Relaxed point defects in Zr2MoO6 (P-1)

Each is one defect in a periodic cell, named by the atoms that it adds and removes. Nearby atoms may have rearranged, and its site needn't be the most stable one. Unless it was free, the lattice is the bulk crystal's, which may come from another functional.

One Zr vacancy (Mo9O54Zr17, net moment 14 μB), relaxed in r2SCAN+U:
80
Lattice="9.9975 -0.0014 -0.0032 4.9085 6.0395 7.5363 14.6785 5.9029 22.6051" pbc="T T T"
Zr 4.894 2.083 2.631
Zr 8.34 2.056 2.648
O 6.619 2.099 3.947
O 9.774 2.048 4.078
O 3.459 2.064 4.074
O 11.576 4.823 6.112
O 9.968 2.829 6.628
O 13.279 2.849 6.631
O 6.635 2.854 6.606
Mo 4.895 1.979 7.506
Mo 8.221 1.968 7.512
Mo 11.555 1.985 7.511
O 9.92 5.153 8.346
O 13.212 5.151 8.347
O 6.606 5.174 8.367
O 8.186 3.237 9.083
O 11.516 3.221 9.102
O 14.848 3.26 9.087
Zr 9.856 3.995 10.096
Zr 13.184 3.991 10.101
Zr 16.52 3.967 10.141
O 9.86 5.99 10.966
O 13.167 5.987 10.971
O 16.516 5.795 11.097
O 8.246 3.998 11.55
O 11.504 4.036 11.564
O 14.776 4.007 11.571
Zr 8.17 6.045 12.407
Zr 14.88 6.053 12.399
Zr 11.509 6.015 12.461
O 13.168 6.733 13.494
O 9.886 6.798 13.467
O 16.532 6.77 13.48
O 18.294 4.819 14.148
O 11.478 4.828 14.163
O 14.862 4.827 14.184
Mo 16.439 4.002 15.046
Mo 13.103 3.99 15.055
O 11.383 7.177 15.95
O 14.716 7.154 15.935
O 18.068 7.17 15.938
O 13.035 5.208 16.647
O 16.399 5.212 16.646
O 19.715 5.203 16.671
Zr 14.724 5.989 17.657
Zr 18.065 6.005 17.658
Zr 21.386 5.967 17.707
O 14.759 7.955 18.556
O 18.05 7.964 18.569
O 21.394 7.959 18.583
O 13.09 6.047 19.107
O 16.392 6.024 19.119
O 19.694 6.053 19.115
Zr 13.077 8.005 20.008
Zr 16.388 8.002 20.003
Zr 19.721 8.004 20.02
O 21.413 8.768 21.034
O 14.729 8.692 21.056
O 18.051 8.739 21.055
O 16.387 6.762 21.728
O 19.729 6.795 21.726
O 23.004 6.778 21.723
Mo 14.798 5.942 22.634
Mo 18.09 5.946 22.633
Mo 21.436 5.931 22.591
Mo 24.7 9.925 22.686
O 16.167 9.199 23.359
O 19.613 9.181 23.501
O 23.025 9.154 23.501
O 24.501 7.037 23.979
O 18.107 7.11 23.96
O 21.302 7.126 24.054
O 19.637 9.976 26.137
O 22.943 9.963 26.129
O 26.285 10.085 26.266
Zr 17.937 9.89 27.493
Zr 24.636 9.897 27.49
Zr 21.296 9.981 27.557
O 19.591 10.757 28.637
O 22.973 10.752 28.613

One O vacancy (Mo9O53Zr18, net moment 20 μB), relaxed in r2SCAN+U:
80
Lattice="9.9975 -0.0014 -0.0032 4.9085 6.0395 7.5363 14.6785 5.9029 22.6051" pbc="T T T"
O 3.282 1.203 1.541
O 6.618 1.231 1.578
O 9.948 1.244 1.557
Zr 8.262 1.965 2.545
Zr 11.629 1.981 2.549
Zr 4.967 1.984 2.553
O 6.609 2.038 4.036
O 3.292 2.051 4.009
O 9.957 2.107 4.028
O 8.399 4.485 6.026
O 11.385 4.158 6.136
O 13.445 2.845 6.631
O 6.564 2.804 6.664
Mo 11.663 2.177 7.44
Mo 8.233 5.949 7.533
Mo 11.549 5.888 7.542
Mo 4.91 5.986 7.525
O 6.474 5.137 8.423
O 9.791 5.093 8.431
O 13.291 5.117 8.48
O 14.869 3.123 9.163
O 8.129 3.191 9.163
O 11.535 3.285 9.182
Zr 9.853 3.959 10.159
Zr 13.2 3.981 10.15
Zr 16.498 3.97 10.166
O 9.854 5.944 11.04
O 16.511 5.957 11.01
O 13.197 5.965 11.076
O 8.168 4.003 11.609
O 11.51 4.006 11.618
O 14.866 4.011 11.606
Zr 8.18 5.99 12.492
Zr 11.526 5.989 12.488
Zr 14.87 6.001 12.499
O 16.525 6.826 13.411
O 9.862 6.721 13.505
O 13.222 6.825 13.502
O 11.546 4.806 14.199
O 14.867 4.797 14.185
O 18.192 4.781 14.187
Mo 13.039 8.01 15.12
Mo 19.801 7.978 15.085
O 11.441 7.106 15.929
O 18.039 7.131 15.947
O 14.743 7.323 15.853
O 13.115 5.231 16.606
O 16.355 5.212 16.597
O 19.748 5.186 16.618
Zr 21.436 5.943 17.633
Zr 14.754 5.988 17.595
Zr 18.047 5.979 17.581
O 14.731 7.902 18.574
O 18.088 7.89 18.609
O 21.41 7.874 18.602
O 19.745 5.932 19.042
O 13.06 5.937 19.107
O 16.411 5.963 19.066
Zr 13.069 7.911 20.046
Zr 16.417 7.927 20.009
Zr 19.732 7.918 20.052
O 18.07 8.713 21.04
O 14.755 8.656 21.058
O 21.412 8.674 21.056
O 19.662 6.641 21.617
O 23.05 6.633 21.676
O 16.469 6.651 21.659
Mo 14.698 9.964 22.594
Mo 18.04 9.964 22.587
Mo 21.365 9.956 22.591
O 16.304 9.098 23.471
O 19.621 9.092 23.463
O 22.957 9.103 23.461
O 22.896 9.893 26.023
O 26.355 9.928 26.044
O 19.628 9.872 26.08
Zr 24.608 10.009 27.309
Zr 17.985 9.896 27.511
Zr 21.296 9.894 27.529
O 19.655 10.681 28.511
